Relaxed surfaces of FeCo3Si4Ce2Y2 (Cmm2)

Miller indices refer to the conventional cell with roughly a = 8.0 Å, b = 8.0 Å, c = 6.8 Å. A slab's termination, or an adsorbate's site, needn't be the most stable one. Unless it was free, the lattice is the bulk crystal's, which may come from another functional.

A (001) slab (4 Ce, 6 Co, 2 Fe, 8 Si and 4 Y atoms, net moment 0.3 μB), relaxed in RPBE with the first 8 atoms held:
24
Lattice="5.6962 0 0 0.0172 5.6962 0 0 0 26.6932" pbc="T T F"
Si 1.429 1.425 11.125
Si 4.284 4.271 11.125
Ce 4.281 1.419 12.094
Ce 1.432 4.277 12.094
Y 1.437 1.433 14.599
Y 4.276 4.263 14.599
Si 4.284 1.416 15.477
Si 1.429 4.28 15.477
Y 1.43 1.426 7.846
Y 4.283 4.27 7.846
Si 4.283 1.417 8.662
Si 1.43 4.279 8.662
Fe 0 0 9.937
Co 2.848 0 9.923
Co 0.009 2.848 9.923
Co 2.857 2.848 9.92
Fe 0 0 16.779
Co 2.848 0 16.766
Co 0.009 2.848 16.766
Co 2.857 2.848 16.762
Si 1.433 1.429 17.938
Si 4.28 4.268 17.938
Ce 4.287 1.414 18.851
Ce 1.427 4.282 18.851

A (001) slab with N added as an adsorbate (4 Ce, 6 Co, 2 Fe, 1 N, 8 Si and 4 Y atoms, net moment 0.5 μB), relaxed in RPBE with the first 16 atoms held:
25
Lattice="5.6962 0 0 0.0172 5.6962 0 0 0 26.6932" pbc="T T F"
Y 1.43 1.426 6.596
Y 4.283 4.27 6.596
Si 4.283 1.417 7.412
Si 1.43 4.279 7.412
Fe 0 0 8.687
Co 2.848 0 8.673
Co 0.009 2.848 8.673
Co 2.857 2.848 8.67
Si 1.429 1.425 9.875
Si 4.284 4.271 9.875
Ce 4.281 1.419 10.844
Ce 1.432 4.277 10.844
Y 1.437 1.433 13.349
Y 4.276 4.263 13.349
Si 4.284 1.416 14.227
Si 1.429 4.28 14.227
Co 2.888 5.676 15.434
Co 2.863 2.851 15.505
Co 5.7 2.853 15.522
Fe 5.71 5.685 15.496
Si 1.396 1.447 16.609
Si 4.293 4.27 16.69
Ce 4.091 1.397 17.735
Ce 1.453 4.466 17.73
N 1.859 1.005 18.294
